Relaxed surfaces of IrSc3V4O16 (C2/m)

Miller indices refer to the conventional cell with roughly a = 15.3 Å, b = 5.7 Å, c = 8.5 Å, beta = 123.6°. A slab's termination, or an adsorbate's site, needn't be the most stable one. Unless it was free, the lattice is the bulk crystal's, which may come from another functional.

A (311) slab (3 Ir, 48 O, 9 Sc and 12 V atoms), relaxed in r2SCAN+U with the first 24 atoms held:
72
Lattice="10.1753 0 0 -1.2494 11.3978 0 0 0 21.9974" pbc="T T F"
O 4.007 9.135 8.84
O 9.106 9.1 8.906
O 7.976 5.914 9.046
O 2.869 5.968 8.994
O 1.307 0.48 9.06
O 6.388 0.458 9.134
O 2.092 3.161 9.251
O 7.26 3.153 9.36
V 1.216 6.51 9.365
V 6.328 6.478 9.441
Sc 3.808 4.222 9.746
Ir 8.896 4.222 9.746
Sc 0.654 9.94 9.735
Sc 5.713 9.901 9.758
V 6.4 1.933 10.128
V 1.288 1.966 10.052
O 0.356 5.291 10.132
O 5.525 5.283 10.242
O 9.816 2.529 10.446
O 1.229 7.985 10.359
O 6.31 7.963 10.433
O 4.747 2.476 10.499
O 7.436 10.742 10.587
O 2.36 10.706 10.653
O 3.706 4.385 5.735
O 9.005 4.365 5.69
O 0.723 1.982 6.232
O 5.644 2.066 6.281
O 4.103 10.496 6.501
V 9.472 2.934 6.568
V 4.248 2.987 6.638
O 3.129 7.821 6.67
O 8.268 7.752 6.697
O -0.993 10.538 6.665
O 8.28 1.765 6.8
Ir 1.668 0.478 7.103
Sc 6.718 0.493 7.096
O 3.14 1.82 7.144
Sc 8.944 5.914 7.102
Sc 3.852 5.959 7.092
V 3.184 9.392 7.4
V 8.289 9.333 7.473
O 6.681 10.033 7.839
O 1.586 10.162 7.795
O 0.481 6.7 7.876
O 9.719 3.887 7.998
O 4.653 4.066 7.962
O 5.572 6.717 7.957
O 2.045 1.727 11.536
O 2.964 4.376 11.532
O 8.076 4.554 11.495
O 7.135 1.743 11.617
O 4.781 9.681 11.698
O -0.314 9.812 11.652
V 8.254 10.51 12.02
V 3.183 10.45 12.092
O 4.473 6.629 12.344
Sc 3.766 2.483 12.398
Sc 8.845 2.531 12.393
Sc 0.903 7.945 12.399
Ir 5.947 7.967 12.389
O -0.665 6.68 12.697
O 4.488 0.623 12.823
O 9.522 0.694 12.796
O 7.361 9.304 12.828
V 3.37 5.457 12.854
V 8.318 5.51 12.926
O 2.263 9.346 12.992
O 1.971 6.375 13.212
O 6.89 6.461 13.257
O 3.915 4.064 13.757
O 8.781 4.08 13.807

A (311) slab with H2O added as an adsorbate (2 H, 3 Ir, 49 O, 9 Sc and 12 V atoms), relaxed in r2SCAN+U with the first 24 atoms held:
75
Lattice="10.1753 0 0 -1.2494 11.3978 0 0 0 21.9974" pbc="T T F"
O 3.706 4.385 5.735
O 9.005 4.365 5.69
O 0.723 1.982 6.232
O 5.644 2.066 6.282
O 4.103 10.496 6.501
V 9.472 2.934 6.569
V 4.248 2.987 6.638
O 3.129 7.821 6.67
O 8.268 7.752 6.697
O -0.993 10.538 6.666
O 8.28 1.765 6.8
Ir 1.668 0.478 7.103
Sc 6.718 0.493 7.096
O 3.14 1.82 7.145
Sc 8.944 5.914 7.102
Sc 3.852 5.959 7.093
V 3.184 9.392 7.401
V 8.289 9.333 7.473
O 6.681 10.033 7.84
O 1.586 10.162 7.795
O 0.481 6.7 7.876
O 9.719 3.887 7.999
O 4.653 4.066 7.962
O 5.572 6.717 7.957
O 4.028 9.205 8.837
O 2.857 5.847 8.913
O 7.969 5.79 8.929
O 9.103 9.108 8.915
O 1.245 0.487 9.029
O 6.385 0.534 9.186
O 2.073 3.144 9.24
V 1.246 6.445 9.328
O 7.307 3.102 9.444
V 6.359 6.442 9.407
Sc 0.657 9.907 9.733
Sc 3.83 4.163 9.78
Ir 8.917 4.211 9.78
Sc 5.74 9.936 9.762
V 1.267 1.983 10.058
O 0.341 5.313 10.161
O 5.556 5.294 10.237
V 6.412 1.96 10.274
O 1.284 7.904 10.346
O 6.357 7.939 10.446
O 7.471 10.757 10.631
O 4.811 2.563 10.705
O 9.865 2.645 10.665
O 2.369 10.57 10.681
O 2.144 1.604 11.407
O 8.121 4.573 11.538
O 2.952 4.358 11.573
O 7.191 1.72 11.741
O 4.822 9.672 11.705
O -0.289 9.776 11.66
V 3.208 10.405 12.12
V 8.307 10.51 12.051
O 4.501 6.647 12.312
Sc 0.959 7.91 12.388
Ir 5.984 7.974 12.394
Sc 8.866 2.547 12.495
Sc 3.656 2.472 12.566
O 4.488 0.585 12.82
O -0.626 6.689 12.76
O 9.683 0.701 12.873
V 3.41 5.473 12.856
O 7.4 9.316 12.853
V 8.346 5.525 12.97
O 2.3 9.303 13.044
O 2.017 6.375 13.256
O 6.917 6.472 13.281
H 1.239 1.39 13.64
O 3.97 4.139 13.815
O 1.907 2.056 13.903
O 8.788 4.101 13.882
H 1.765 2.309 14.818

A (311) slab with H2O added as an adsorbate (2 H, 3 Ir, 49 O, 9 Sc and 12 V atoms), relaxed in r2SCAN+U with the first 24 atoms held:
75
Lattice="10.1753 0 0 -1.2494 11.3978 0 0 0 21.9974" pbc="T T F"
O 3.706 4.385 5.735
O 9.005 4.365 5.69
O 0.723 1.982 6.232
O 5.644 2.066 6.282
O 4.103 10.496 6.501
V 9.472 2.934 6.569
V 4.248 2.987 6.638
O 3.129 7.821 6.67
O 8.268 7.752 6.697
O -0.993 10.538 6.666
O 8.28 1.765 6.8
Ir 1.668 0.478 7.103
Sc 6.718 0.493 7.096
O 3.14 1.82 7.145
Sc 8.944 5.914 7.102
Sc 3.852 5.959 7.093
V 3.184 9.392 7.401
V 8.289 9.333 7.473
O 6.681 10.033 7.84
O 1.586 10.162 7.795
O 0.481 6.7 7.876
O 9.719 3.887 7.999
O 4.653 4.066 7.962
O 5.572 6.717 7.957
O 4.013 9.197 8.844
O 2.847 5.848 8.902
O 7.975 5.782 8.923
O 9.106 9.112 8.913
O 1.304 0.508 9.065
O 6.383 0.514 9.179
O 2.086 3.117 9.308
V 1.239 6.445 9.33
O 7.325 3.081 9.411
V 6.365 6.442 9.409
Sc 0.652 9.907 9.733
Sc 3.846 4.206 9.769
Ir 8.919 4.2 9.773
Sc 5.744 9.874 9.757
V 1.288 1.976 10.149
V 6.426 1.945 10.24
O 0.335 5.311 10.161
O 5.561 5.295 10.253
O 1.279 7.905 10.348
O 6.365 7.903 10.438
O 7.44 10.718 10.61
O 4.815 2.568 10.662
O 9.859 2.63 10.652
O 2.352 10.598 10.695
O 2.953 4.387 11.542
O 8.112 4.535 11.53
O 2.095 1.699 11.595
O 7.171 1.723 11.724
O 4.789 9.668 11.727
O -0.309 9.764 11.658
V 8.271 10.496 12.039
V 3.181 10.41 12.136
O 4.459 6.641 12.344
Sc 0.916 7.92 12.38
Ir 5.907 8.007 12.448
Sc 3.786 2.49 12.466
Sc 8.856 2.534 12.496
O -0.659 6.692 12.749
O 4.48 0.596 12.848
O 9.572 0.666 12.825
V 3.365 5.466 12.858
O 7.356 9.338 12.894
V 8.33 5.507 12.951
O 2.27 9.307 13.045
O 1.969 6.363 13.248
O 6.896 6.417 13.274
O 3.926 4.088 13.788
O 8.768 4.093 13.878
O 5.508 8.24 14.474
H 6.117 8.961 14.71
H 5.932 7.424 14.802

A (311) slab with NH3 added as an adsorbate (3 H, 3 Ir, 1 N, 48 O, 9 Sc and 12 V atoms), relaxed in r2SCAN+U with the first 24 atoms held:
76
Lattice="10.1753 0 0 -1.2494 11.3978 0 0 0 21.9974" pbc="T T F"
O 3.706 4.385 5.735
O 9.005 4.365 5.69
O 0.723 1.982 6.232
O 5.644 2.066 6.282
O 4.103 10.496 6.501
V 9.472 2.934 6.569
V 4.248 2.987 6.638
O 3.129 7.821 6.67
O 8.268 7.752 6.697
O -0.993 10.538 6.666
O 8.28 1.765 6.8
Ir 1.668 0.478 7.103
Sc 6.718 0.493 7.096
O 3.14 1.82 7.145
Sc 8.944 5.914 7.102
Sc 3.852 5.959 7.093
V 3.184 9.392 7.401
V 8.289 9.333 7.473
O 6.681 10.033 7.84
O 1.586 10.162 7.795
O 0.481 6.7 7.876
O 9.719 3.887 7.999
O 4.653 4.066 7.962
O 5.572 6.717 7.957
O 4.024 9.199 8.837
O 2.853 5.845 8.911
O 7.969 5.792 8.924
O 9.107 9.111 8.913
O 1.276 0.497 9.047
O 6.383 0.526 9.175
O 2.066 3.14 9.264
V 1.244 6.444 9.328
O 7.306 3.101 9.429
V 6.358 6.437 9.406
Sc 0.661 9.908 9.734
Sc 3.825 4.163 9.777
Ir 8.912 4.211 9.776
Sc 5.739 9.928 9.754
V 1.269 1.984 10.096
O 0.338 5.312 10.16
O 5.554 5.288 10.235
V 6.406 1.958 10.253
O 1.287 7.903 10.348
O 6.359 7.933 10.441
O 7.465 10.738 10.619
O 4.804 2.551 10.671
O 9.85 2.641 10.659
O 2.372 10.579 10.68
O 2.113 1.663 11.488
O 8.098 4.598 11.518
O 2.963 4.357 11.581
O 7.168 1.721 11.73
O 4.825 9.66 11.7
O -0.283 9.776 11.659
V 8.3 10.498 12.043
V 3.218 10.401 12.114
O 4.498 6.663 12.287
Sc 0.953 7.919 12.387
Ir 5.989 7.973 12.389
Sc 8.849 2.516 12.486
Sc 3.706 2.487 12.575
O 4.532 0.578 12.812
V 3.419 5.49 12.849
O -0.626 6.684 12.753
O 9.629 0.677 12.857
O 7.404 9.302 12.857
V 8.343 5.521 12.957
O 2.298 9.316 13.049
O 2.02 6.386 13.255
O 6.916 6.47 13.284
O 4.009 4.181 13.815
H 1.49 1.323 13.93
O 8.793 4.087 13.855
N 2.311 1.81 14.288
H 2.819 1.142 14.861
H 1.999 2.559 14.897

A (311) slab with NH3 added as an adsorbate (3 H, 3 Ir, 1 N, 48 O, 9 Sc and 12 V atoms), relaxed in r2SCAN+U with the first 24 atoms held:
76
Lattice="10.1753 0 0 -1.2494 11.3978 0 0 0 21.9974" pbc="T T F"
O 3.706 4.385 5.735
O 9.005 4.365 5.69
O 0.723 1.982 6.232
O 5.644 2.066 6.282
O 4.103 10.496 6.501
V 9.472 2.934 6.569
V 4.248 2.987 6.638
O 3.129 7.821 6.67
O 8.268 7.752 6.697
O -0.993 10.538 6.666
O 8.28 1.765 6.8
Ir 1.668 0.478 7.103
Sc 6.718 0.493 7.096
O 3.14 1.82 7.145
Sc 8.944 5.914 7.102
Sc 3.852 5.959 7.093
V 3.184 9.392 7.401
V 8.289 9.333 7.473
O 6.681 10.033 7.84
O 1.586 10.162 7.795
O 0.481 6.7 7.876
O 9.719 3.887 7.999
O 4.653 4.066 7.962
O 5.572 6.717 7.957
O 4.015 9.182 8.841
O 7.966 5.763 8.928
O 2.839 5.853 8.902
O 9.105 9.11 8.912
O 1.318 0.495 9.064
O 6.356 0.505 9.164
O 2.068 3.109 9.312
V 1.221 6.442 9.346
O 7.307 3.063 9.388
V 6.362 6.427 9.403
Sc 5.73 9.902 9.741
Sc 3.807 4.204 9.76
Ir 8.902 4.171 9.768
Sc 0.674 9.867 9.754
O 0.323 5.281 10.147
V 6.404 1.937 10.223
V 1.283 1.953 10.15
O 5.55 5.29 10.241
O 1.244 7.873 10.394
O 6.367 7.918 10.444
O 4.796 2.564 10.64
O 9.842 2.593 10.642
O 7.424 10.745 10.587
O 2.399 10.563 10.68
O 8.045 4.46 11.52
O 2.094 1.69 11.599
O 2.965 4.409 11.561
O -0.295 9.878 11.615
O 7.144 1.694 11.703
O 4.847 9.639 11.703
V 8.273 10.504 12.001
V 3.247 10.383 12.11
O 4.517 6.606 12.378
Ir 6.002 7.934 12.394
Sc 3.807 2.446 12.454
Sc 8.839 2.486 12.484
Sc 0.971 7.849 12.536
O -0.595 6.502 12.596
O 4.518 0.575 12.83
O 7.443 9.256 12.832
O 9.548 0.644 12.85
V 3.424 5.427 12.901
V 8.333 5.439 12.922
O 2.385 9.265 13.033
O 6.961 6.465 13.299
O 2.041 6.324 13.371
O 3.99 4.026 13.783
O 8.791 4.045 13.86
H 9.102 8.653 14.292
N -0.067 8.584 14.441
H 0.279 9.493 14.731
H 0.09 7.938 15.209

A (311) slab with NH3 added as an adsorbate (3 H, 3 Ir, 1 N, 48 O, 9 Sc and 12 V atoms), relaxed in r2SCAN+U with the first 24 atoms held:
76
Lattice="10.1753 0 0 -1.2494 11.3978 0 0 0 21.9974" pbc="T T F"
O 3.706 4.385 5.735
O 9.005 4.365 5.69
O 0.723 1.982 6.232
O 5.644 2.066 6.282
O 4.103 10.496 6.501
V 9.472 2.934 6.569
V 4.248 2.987 6.638
O 3.129 7.821 6.67
O 8.268 7.752 6.697
O -0.993 10.538 6.666
O 8.28 1.765 6.8
Ir 1.668 0.478 7.103
Sc 6.718 0.493 7.096
O 3.14 1.82 7.145
Sc 8.944 5.914 7.102
Sc 3.852 5.959 7.093
V 3.184 9.392 7.401
V 8.289 9.333 7.473
O 6.681 10.033 7.84
O 1.586 10.162 7.795
O 0.481 6.7 7.876
O 9.719 3.887 7.999
O 4.653 4.066 7.962
O 5.572 6.717 7.957
O 4.014 9.201 8.845
O 7.977 5.774 8.918
O 2.847 5.851 8.903
O 9.102 9.108 8.915
O 1.302 0.507 9.065
O 6.382 0.514 9.18
O 2.092 3.114 9.312
V 1.237 6.446 9.331
O 7.327 3.079 9.413
V 6.372 6.446 9.407
Sc 0.638 9.905 9.73
Sc 3.855 4.216 9.771
Ir 8.921 4.197 9.773
Sc 5.76 9.861 9.752
V 6.425 1.944 10.24
V 1.288 1.976 10.151
O 0.335 5.31 10.159
O 5.558 5.307 10.26
O 1.273 7.906 10.353
O 6.405 7.906 10.414
O 7.446 10.726 10.606
O 4.812 2.573 10.666
O 9.862 2.631 10.656
O 2.328 10.593 10.708
O 2.93 4.389 11.536
O 8.118 4.524 11.534
O 2.095 1.694 11.598
O 7.163 1.721 11.725
O 4.777 9.68 11.725
O -0.307 9.753 11.675
V 8.263 10.498 12.044
V 3.175 10.415 12.135
O 4.438 6.641 12.342
Sc 0.894 7.938 12.379
Sc 3.779 2.491 12.46
Sc 8.843 2.546 12.502
Ir 5.874 8.022 12.468
O 9.558 0.671 12.83
O -0.658 6.697 12.754
O 4.477 0.595 12.858
V 3.342 5.464 12.851
O 7.334 9.35 12.88
V 8.315 5.518 12.951
O 2.315 9.285 13.079
O 6.887 6.423 13.239
O 1.968 6.379 13.276
O 3.909 4.093 13.785
O 8.734 4.096 13.888
N 5.26 8.302 14.384
H 4.25 8.45 14.414
H 5.734 9.108 14.784
H 5.499 7.476 14.93

A (311) slab (3 Ir, 48 O, 9 Sc and 12 V atoms), relaxed in r2SCAN+U with the first 24 atoms held:
72
Lattice="10.1753 0 0 -1.2494 11.3978 0 0 0 21.9974" pbc="T T F"
O 3.706 4.385 5.735
O 9.005 4.365 5.69
O 0.723 1.982 6.232
O 5.644 2.066 6.282
O 4.103 10.496 6.501
V 9.472 2.934 6.569
V 4.248 2.987 6.638
O 3.129 7.821 6.67
O 8.268 7.752 6.697
O -0.993 10.538 6.666
O 8.28 1.765 6.8
Ir 1.668 0.478 7.103
Sc 6.718 0.493 7.096
O 3.14 1.82 7.145
Sc 8.944 5.914 7.102
Sc 3.852 5.959 7.093
V 3.184 9.392 7.401
V 8.289 9.333 7.473
O 6.681 10.033 7.84
O 1.586 10.162 7.795
O 0.481 6.7 7.876
O 9.719 3.887 7.999
O 4.653 4.066 7.962
O 5.572 6.717 7.957
O 4.018 9.196 8.839
O 2.849 5.845 8.9
O 7.973 5.786 8.929
O 9.106 9.106 8.911
O 1.298 0.504 9.064
O 6.381 0.523 9.175
O 2.072 3.112 9.307
V 1.24 6.444 9.33
O 7.32 3.093 9.412
V 6.361 6.435 9.406
Sc 0.656 9.902 9.74
Sc 3.825 4.191 9.764
Ir 8.917 4.203 9.777
Sc 5.733 9.916 9.761
V 1.276 1.969 10.151
V 6.424 1.955 10.241
O 0.337 5.309 10.162
O 5.56 5.287 10.238
O 1.284 7.898 10.35
O 6.345 7.921 10.45
O 7.452 10.712 10.6
O 4.811 2.566 10.658
O 9.85 2.63 10.659
O 2.364 10.585 10.685
O 2.962 4.382 11.545
O 8.105 4.554 11.529
O 2.09 1.691 11.59
O 7.17 1.728 11.72
O 4.806 9.655 11.704
O -0.292 9.763 11.651
V 8.278 10.474 12.033
V 3.202 10.395 12.123
O 4.489 6.614 12.349
Sc 0.93 7.909 12.39
Ir 5.968 7.944 12.397
Sc 3.788 2.471 12.47
Sc 8.861 2.508 12.513
O -0.644 6.673 12.735
O 4.495 0.583 12.828
O 9.563 0.646 12.829
O 7.383 9.275 12.841
V 3.384 5.448 12.87
V 8.336 5.503 12.96
O 2.295 9.291 13.035
O 1.99 6.355 13.247
O 6.904 6.443 13.279
O 3.93 4.058 13.785
O 8.78 4.084 13.871
